MgCuPCl (Pmm2)

This crystal was built from MgCuPI (Pmm2; itself a randomly generated crystal) by replacing I by Cl.

Method
Quantum ESPRESSO relaxed the cell in PBE, with GBRV 1.5 ultrasoft PBE pseudopotentials, cutoffs of 45 Ry for the orbitals and 360 Ry for the density, and Gaussian smearing of 0.1 eV. A copy was also relaxed with PBEsol (VASP).

Computing times, on virtual CPUs of a shared server
Method | k-points | One run
PBE (Quantum ESPRESSO) | 10×9×6 | 87 s on 4 CPUs
PBEsol (VASP) | 10×9×6 | not given
r2SCAN (VASP) | 10×9×6 | not given
One run is the wall time to compute the 4-atom cell from scratch, at fixed geometry with those k-points, plus any analysis of its bands, orbitals and charges, which differs between methods.

A machine-learned potential finds that this structure, once disturbed, distorts and gains at least 18 meV per atom. The density of states is a broadened average over interpolated bands, and can be 20% or more from the value at the Fermi level itself. The formation energy's elemental references include orthorhombic P. The Fermi velocity is from interpolated bands, which at times puts it 10 to 20% too low.

Structure
data_MgCuPCl
_symmetry_space_group_name_H-M 'Pmm2'
_symmetry_Int_Tables_number 25
_cell_length_a 3.482
_cell_length_b 4.301
_cell_length_c 6.071
_cell_angle_alpha 90
_cell_angle_beta 90
_cell_angle_gamma 90
loop_
_atom_site_label
_atom_site_fract_x
_atom_site_fract_y
_atom_site_fract_z
Mg1 0.5 0.5 0.1013
P1 0.5 0 0.31
Cu1 0 0 0.5347
Cl1 0 0.5 0.8178

Properties
Property | Method and value
Formation energy (eV/atom) | PBE gives −0.543, PBEsol gives −0.497
Volume per atom (Å³) | PBE gives 22.73, PBEsol gives 21.10
Density of states at E_F (states/eV per atom) | PBE gives 0.26, PBEsol gives 0.24
Mean Fermi velocity (10⁵ m/s) | PBE gives 4.4, PBEsol gives 4.7

It has no band gap in PBE, and the states at the Fermi level are mainly P p and Cu d. The machine-learned potential SevenNet-l3i5 has no result, as it relaxes the parent to another structure.